Relaxed structures from a DFT study of CO2 adsorbed on bare Ir(111)

They can include metastable forms and reference structures, such as a clean host or a free molecule. Learned potentials proposed many of the starting structures, and made any amorphous part.

A slab (CIr64O2), relaxed in r2SCAN+rVV10 with the first 32 atoms held:
67
Lattice="10.8437 0 0 -5.4218 9.3909 0 0 0 24" pbc="T T F"
Ir 0 1.565 5
Ir 2.711 1.565 5
Ir 5.422 1.565 5
Ir 8.133 1.565 5
Ir -1.355 3.913 5
Ir 1.355 3.913 5
Ir 4.066 3.913 5
Ir 6.777 3.913 5
Ir -2.711 6.261 5
Ir 0 6.261 5
Ir 2.711 6.261 5
Ir 5.422 6.261 5
Ir -4.066 8.608 5
Ir -1.355 8.608 5
Ir 1.355 8.608 5
Ir 4.066 8.608 5
Ir 1.355 0.783 7.213
Ir 4.066 0.783 7.213
Ir 6.777 0.783 7.213
Ir 9.488 0.783 7.213
Ir 0 3.13 7.213
Ir 2.711 3.13 7.213
Ir 5.422 3.13 7.213
Ir 8.133 3.13 7.213
Ir -1.355 5.478 7.213
Ir 1.355 5.478 7.213
Ir 4.066 5.478 7.213
Ir 6.777 5.478 7.213
Ir -2.711 7.826 7.213
Ir 0 7.826 7.213
Ir 2.711 7.826 7.213
Ir 5.422 7.826 7.213
Ir -1.35 2.344 9.396
Ir 1.361 2.345 9.392
Ir 4.072 2.345 9.392
Ir 6.782 2.345 9.392
Ir -2.706 4.692 9.392
Ir 0.006 4.692 9.392
Ir 2.717 4.693 9.393
Ir 5.427 4.693 9.393
Ir -4.061 7.04 9.393
Ir -1.35 7.04 9.393
Ir 1.361 7.04 9.393
Ir 4.072 7.039 9.391
Ir -5.417 9.388 9.394
Ir -2.706 9.388 9.393
Ir 0.006 9.388 9.393
Ir 2.716 9.388 9.394
Ir 0.008 1.562 11.566
Ir 2.716 1.562 11.564
Ir 5.426 1.562 11.563
Ir 8.134 1.562 11.565
Ir -1.35 3.913 11.564
Ir 1.361 3.911 11.564
Ir 4.071 3.91 11.564
Ir 6.782 3.911 11.564
Ir -2.706 6.257 11.564
Ir 0.005 6.258 11.564
Ir 2.716 6.258 11.564
Ir 5.426 6.258 11.564
Ir -4.061 8.605 11.565
Ir -1.35 8.605 11.564
Ir 1.36 8.605 11.564
Ir 4.071 8.603 11.564
O -0.249 1.591 14.798
O 8.272 1.586 14.761
C 9.434 1.588 14.778

A slab (CIr64O2), relaxed in r2SCAN+rVV10 with the first 32 atoms held:
67
Lattice="10.8437 0 0 -5.4218 9.3909 0 0 0 24" pbc="T T F"
Ir 0 1.565 5
Ir 2.711 1.565 5
Ir 5.422 1.565 5
Ir 8.133 1.565 5
Ir -1.355 3.913 5
Ir 1.355 3.913 5
Ir 4.066 3.913 5
Ir 6.777 3.913 5
Ir -2.711 6.261 5
Ir 0 6.261 5
Ir 2.711 6.261 5
Ir 5.422 6.261 5
Ir -4.066 8.608 5
Ir -1.355 8.608 5
Ir 1.355 8.608 5
Ir 4.066 8.608 5
Ir 1.355 0.783 7.213
Ir 4.066 0.783 7.213
Ir 6.777 0.783 7.213
Ir 9.488 0.783 7.213
Ir 0 3.13 7.213
Ir 2.711 3.13 7.213
Ir 5.422 3.13 7.213
Ir 8.133 3.13 7.213
Ir -1.355 5.478 7.213
Ir 1.355 5.478 7.213
Ir 4.066 5.478 7.213
Ir 6.777 5.478 7.213
Ir -2.711 7.826 7.213
Ir 0 7.826 7.213
Ir 2.711 7.826 7.213
Ir 5.422 7.826 7.213
Ir -1.35 2.344 9.392
Ir 1.361 2.344 9.393
Ir 4.072 2.345 9.393
Ir 6.783 2.344 9.393
Ir -2.705 4.692 9.394
Ir 0.005 4.692 9.394
Ir 2.716 4.692 9.393
Ir 5.428 4.692 9.393
Ir -4.061 7.04 9.392
Ir -1.35 7.04 9.396
Ir 1.361 7.04 9.392
Ir 4.072 7.04 9.392
Ir -5.416 9.388 9.393
Ir -2.706 9.388 9.392
Ir 0.006 9.388 9.392
Ir 2.717 9.388 9.393
Ir 0.005 1.563 11.564
Ir 2.716 1.562 11.564
Ir 5.427 1.562 11.565
Ir 8.138 1.562 11.564
Ir -1.35 3.907 11.563
Ir 1.361 3.909 11.565
Ir 4.072 3.91 11.564
Ir 6.782 3.909 11.564
Ir -2.709 6.258 11.565
Ir 0.009 6.257 11.566
Ir 2.717 6.258 11.564
Ir 5.426 6.257 11.563
Ir -4.061 8.606 11.564
Ir -1.35 8.608 11.565
Ir 1.361 8.606 11.564
Ir 4.071 8.605 11.564
O -2.523 6.219 14.774
C -1.361 6.209 14.776
O -0.2 6.199 14.781

A slab (CIr64O2), relaxed in rev-vdW-DF2 with the first 32 atoms held:
67
Lattice="10.9141 0 0 -5.4571 9.4519 0 0 0 24.156" pbc="T T F"
Ir 0 1.575 5.033
Ir 2.729 1.575 5.033
Ir 5.457 1.575 5.033
Ir 8.186 1.575 5.033
Ir -1.364 3.938 5.033
Ir 1.364 3.938 5.033
Ir 4.092 3.938 5.033
Ir 6.821 3.938 5.033
Ir -2.729 6.302 5.033
Ir 0 6.302 5.033
Ir 2.729 6.302 5.033
Ir 5.457 6.302 5.033
Ir -4.092 8.664 5.033
Ir -1.364 8.664 5.033
Ir 1.364 8.664 5.033
Ir 4.092 8.664 5.033
Ir 1.364 0.788 7.26
Ir 4.092 0.788 7.26
Ir 6.821 0.788 7.26
Ir 9.55 0.788 7.26
Ir 0 3.15 7.26
Ir 2.729 3.15 7.26
Ir 5.457 3.15 7.26
Ir 8.186 3.15 7.26
Ir -1.364 5.514 7.26
Ir 1.364 5.514 7.26
Ir 4.092 5.514 7.26
Ir 6.821 5.514 7.26
Ir -2.729 7.877 7.26
Ir 0 7.877 7.26
Ir 2.729 7.877 7.26
Ir 5.457 7.877 7.26
Ir -1.36 2.36 9.453
Ir 1.369 2.36 9.454
Ir 4.097 2.36 9.454
Ir 6.826 2.36 9.454
Ir -2.724 4.723 9.454
Ir 0.005 4.723 9.454
Ir 2.733 4.723 9.454
Ir 5.462 4.723 9.454
Ir -4.089 7.087 9.453
Ir -1.36 7.086 9.455
Ir 1.369 7.087 9.453
Ir 4.097 7.087 9.453
Ir -5.452 9.45 9.454
Ir -2.724 9.449 9.453
Ir 0.005 9.45 9.453
Ir 2.733 9.45 9.454
Ir 0.003 1.574 11.64
Ir 2.732 1.573 11.64
Ir 5.461 1.573 11.64
Ir 8.19 1.573 11.64
Ir -1.361 3.935 11.639
Ir 1.368 3.936 11.64
Ir 4.096 3.936 11.64
Ir 6.825 3.936 11.64
Ir -2.727 6.299 11.639
Ir 0.006 6.299 11.64
Ir 2.733 6.299 11.639
Ir 5.46 6.299 11.639
Ir -4.089 8.663 11.639
Ir -1.36 8.664 11.64
Ir 1.368 8.662 11.639
Ir 4.096 8.662 11.64
O -2.553 6.321 15.036
C -1.383 6.324 15.043
O -0.213 6.327 15.049

A slab (CIr64O2), relaxed in vdW-DF2 with the first 32 atoms held:
67
Lattice="11.2731 0 0 -5.6365 9.7628 0 0 0 24.9504" pbc="T T F"
Ir 0 1.627 5.198
Ir 2.818 1.627 5.198
Ir 5.637 1.627 5.198
Ir 8.455 1.627 5.198
Ir -1.409 4.068 5.198
Ir 1.409 4.068 5.198
Ir 4.227 4.068 5.198
Ir 7.045 4.068 5.198
Ir -2.818 6.509 5.198
Ir 0 6.509 5.198
Ir 2.818 6.509 5.198
Ir 5.637 6.509 5.198
Ir -4.227 8.949 5.198
Ir -1.409 8.949 5.198
Ir 1.409 8.949 5.198
Ir 4.227 8.949 5.198
Ir 1.409 0.814 7.499
Ir 4.227 0.814 7.499
Ir 7.045 0.814 7.499
Ir 9.864 0.814 7.499
Ir 0 3.254 7.499
Ir 2.818 3.254 7.499
Ir 5.637 3.254 7.499
Ir 8.455 3.254 7.499
Ir -1.409 5.695 7.499
Ir 1.409 5.695 7.499
Ir 4.227 5.695 7.499
Ir 7.045 5.695 7.499
Ir -2.818 8.136 7.499
Ir 0 8.136 7.499
Ir 2.818 8.136 7.499
Ir 5.637 8.136 7.499
Ir 0.002 -0.001 9.76
Ir 2.82 -0.001 9.759
Ir 5.638 -0.001 9.759
Ir 8.456 -0.001 9.76
Ir -1.408 2.439 9.759
Ir 1.411 2.44 9.76
Ir 4.229 2.44 9.76
Ir 7.047 2.44 9.76
Ir -2.817 4.88 9.76
Ir 0.001 4.88 9.76
Ir 2.82 4.88 9.76
Ir 5.638 4.88 9.76
Ir -4.226 7.322 9.759
Ir -1.407 7.321 9.761
Ir 1.411 7.322 9.759
Ir 4.229 7.321 9.76
Ir 0.002 1.626 12.022
Ir 2.821 1.625 12.022
Ir 5.639 1.625 12.022
Ir 8.458 1.626 12.022
Ir -1.407 4.065 12.021
Ir 1.412 4.066 12.022
Ir 4.23 4.066 12.022
Ir 7.048 4.066 12.022
Ir -2.819 6.507 12.021
Ir 0.005 6.507 12.021
Ir 2.821 6.507 12.022
Ir 5.639 6.507 12.021
Ir -4.225 8.948 12.022
Ir -1.407 8.949 12.022
Ir 1.411 8.948 12.022
Ir 4.23 8.947 12.022
O -2.587 6.458 15.569
C -1.416 6.469 15.572
O -0.244 6.48 15.571
